Relaxed surfaces of MgZrPt6 (P4/mmm)

Miller indices refer to the conventional cell with roughly a = 4.0 Å, c = 8.0 Å. A slab's termination, or an adsorbate's site, needn't be the most stable one. Unless it was free, the lattice is the bulk crystal's, which may come from another functional.

A (112) slab (5 Mg, 30 Pt and 5 Zr atoms), relaxed in r2SCAN:
40
Lattice="5.6401 0 0 0 9.7012 0 0 0 24.2039" pbc="T T F"
Mg 2.82 8.047 7.41
Pt 1.427 0.786 7.485
Pt 4.214 0.786 7.485
Zr 0 3.214 7.544
Pt 2.82 3.195 7.482
Pt 1.386 5.653 7.61
Pt 4.254 5.653 7.61
Pt 0 8.032 7.607
Zr 2.82 1.567 9.705
Pt 0 1.554 9.795
Pt 1.407 3.997 9.819
Pt 4.233 3.997 9.819
Mg 0 6.412 9.835
Pt 1.42 8.819 9.821
Pt 4.221 8.819 9.821
Pt 2.82 6.416 9.858
Pt 1.413 2.371 12.087
Pt 4.227 2.371 12.087
Pt 0 4.783 12.102
Mg 2.82 4.783 12.102
Pt 1.413 7.194 12.117
Pt 4.227 7.194 12.117
Zr 0 9.633 12.102
Pt 2.82 9.633 12.102
Pt 2.82 3.149 14.346
Pt 1.42 0.746 14.383
Pt 4.221 0.746 14.383
Mg 0 3.153 14.369
Pt 1.407 5.569 14.385
Pt 4.233 5.569 14.385
Pt 0 8.011 14.409
Zr 2.82 7.998 14.499
Pt 0 1.533 16.597
Pt 1.386 3.912 16.594
Pt 4.254 3.912 16.594
Zr 0 6.351 16.66
Pt 2.82 6.37 16.722
Pt 1.427 8.779 16.719
Pt 4.214 8.779 16.719
Mg 2.82 1.518 16.794

A (001) slab (2 Mg, 12 Pt and 2 Zr atoms), relaxed in r2SCAN with the first 8 atoms held:
16
Lattice="3.9882 0 0 0 3.9882 0 0 0 28.8354" pbc="T T F"
Zr 0 0 11.447
Pt 1.994 1.994 11.447
Pt 1.994 0 13.442
Pt 0 1.994 13.442
Mg 0 0 15.393
Pt 1.994 1.994 15.393
Pt 1.994 0 17.344
Pt 0 1.994 17.344
Mg 0 0 7.398
Pt 1.994 1.994 7.593
Pt 1.994 0 9.463
Pt 0 1.994 9.463
Pt 1.994 1.994 19.349
Zr 0 0 19.366
Pt 1.994 0 21.268
Pt 0 1.994 21.268

A (113) slab (12 Mg, 72 Pt and 12 Zr atoms), relaxed in r2SCAN:
96
Lattice="5.6401 0 0 0 23.1411 0 0 0 26.5428" pbc="T T F"
Mg 0 23.136 7.577
Pt 2.82 0.251 7.65
Pt 1.371 2.52 7.937
Pt 4.269 2.52 7.937
Pt 1.429 14.088 8.028
Pt 4.211 14.088 8.028
Pt 2.82 16.396 8.444
Pt 0 4.812 8.457
Zr 2.82 4.821 8.51
Zr 0 16.36 8.544
Pt 1.385 18.716 9.044
Pt 4.255 18.716 9.044
Pt 1.436 7.161 9.052
Pt 4.204 7.161 9.052
Mg 2.82 21.079 9.147
Mg 0 9.521 9.297
Pt 0 21.021 9.397
Pt 2.82 9.455 9.493
Pt 1.404 0.263 9.924
Pt 4.237 0.263 9.924
Pt 1.399 11.844 9.86
Pt 4.241 11.844 9.86
Zr 0 2.718 10.29
Zr 2.82 14.278 10.323
Pt 2.82 2.693 10.362
Pt 0 14.225 10.38
Pt 1.413 5.086 10.894
Pt 4.227 5.086 10.894
Pt 1.412 16.655 10.909
Pt 4.228 16.655 10.909
Mg 2.82 7.444 11.38
Pt 0 7.451 11.404
Mg 0 19.022 11.377
Pt 2.82 19.021 11.401
Pt 1.401 9.812 11.823
Pt 4.239 9.812 11.823
Pt 1.421 21.371 11.822
Pt 4.219 21.371 11.822
Pt 0 0.636 12.291
Zr 2.82 0.626 12.329
Zr 0 12.176 12.263
Pt 2.82 12.189 12.313
Pt 1.409 3.021 12.773
Pt 4.231 3.021 12.773
Pt 1.41 14.576 12.78
Pt 4.231 14.576 12.78
Mg 0 5.386 13.263
Pt 2.82 5.394 13.27
Pt 0 16.946 13.273
Mg 2.82 16.954 13.28
Pt 1.41 7.763 13.763
Pt 4.23 7.763 13.763
Pt 1.411 19.318 13.769
Pt 4.229 19.318 13.769
Pt 0 10.15 14.23
Zr 0 21.714 14.214
Zr 2.82 10.164 14.28
Pt 2.82 21.704 14.252
Pt 1.399 0.969 14.721
Pt 4.241 0.969 14.721
Pt 1.419 12.527 14.72
Pt 4.221 12.527 14.72
Pt 0 3.318 15.142
Pt 2.82 14.889 15.139
Mg 2.82 3.317 15.166
Mg 0 14.896 15.163
Pt 1.408 5.685 15.634
Pt 4.232 5.685 15.634
Pt 1.407 17.254 15.648
Pt 4.233 17.254 15.648
Zr 0 8.061 16.219
Pt 2.82 8.115 16.162
Pt 0 19.646 16.181
Zr 2.82 19.621 16.253
Pt 1.416 22.077 16.619
Pt 4.224 22.077 16.619
Pt 1.421 10.496 16.683
Pt 4.219 10.496 16.683
Pt 0 12.884 17.05
Pt 2.82 1.319 17.146
Mg 2.82 12.819 17.246
Mg 0 1.261 17.396
Pt 1.435 3.624 17.498
Pt 4.205 3.624 17.498
Pt 1.384 15.178 17.491
Pt 4.256 15.178 17.491
Zr 2.82 5.979 17.999
Zr 0 17.519 18.033
Pt 0 5.944 18.099
Pt 2.82 17.527 18.086
Pt 1.391 8.252 18.514
Pt 4.249 8.252 18.514
Pt 1.449 19.82 18.606
Pt 4.191 19.82 18.606
Pt 0 22.088 18.892
Mg 2.82 22.345 18.966

A (111) slab (8 Mg, 48 Pt and 8 Zr atoms), relaxed in r2SCAN:
64
Lattice="5.6401 0 0 0 16.7637 0 0 0 25.6227" pbc="T T F"
Mg 0 16.673 7.532
Pt 2.82 16.599 7.749
Pt 1.393 5.969 8.29
Pt 4.247 5.969 8.29
Pt 1.407 14.392 8.264
Pt 4.233 14.392 8.264
Pt 2.82 3.638 8.793
Pt 0 12.063 8.787
Zr 0 3.713 8.888
Zr 2.82 12.098 8.879
Pt 1.387 1.377 9.406
Pt 4.253 1.377 9.406
Pt 1.403 9.796 9.442
Pt 4.237 9.796 9.442
Mg 0 7.492 10.079
Pt 2.82 7.487 10.155
Pt 0 15.827 10.207
Mg 2.82 15.8 10.24
Pt 1.409 5.124 10.838
Pt 4.231 5.124 10.838
Pt 1.415 13.483 10.854
Pt 4.225 13.483 10.854
Zr 2.82 2.756 11.405
Zr 0 11.123 11.383
Pt 0 2.738 11.467
Pt 2.82 11.133 11.511
Pt 1.418 8.799 12.148
Pt 4.222 8.799 12.148
Pt 1.399 0.424 12.186
Pt 4.241 0.424 12.186
Pt 0 6.495 12.783
Mg 2.82 6.494 12.799
Mg 0 14.856 12.824
Pt 2.82 14.855 12.84
Pt 1.421 4.163 13.436
Pt 4.219 4.163 13.436
Pt 1.402 12.551 13.475
Pt 4.238 12.551 13.475
Pt 0 10.218 14.112
Zr 0 1.831 14.217
Pt 2.82 1.849 14.155
Zr 2.82 10.227 14.239
Pt 1.405 7.867 14.769
Pt 4.235 7.867 14.769
Pt 1.411 16.226 14.785
Pt 4.229 16.226 14.785
Pt 2.82 5.523 15.416
Mg 0 5.55 15.383
Pt 0 13.864 15.468
Mg 2.82 13.859 15.544
Pt 1.433 3.209 16.217
Pt 4.207 3.209 16.217
Pt 1.417 11.554 16.181
Pt 4.223 11.554 16.181
Zr 2.82 0.873 16.735
Zr 0 9.252 16.744
Pt 0 0.949 16.829
Pt 2.82 9.287 16.836
Pt 1.427 15.381 17.332
Pt 4.214 15.381 17.332
Pt 1.413 6.959 17.359
Pt 4.227 6.959 17.359
Pt 0 4.751 17.873
Mg 2.82 4.678 18.091
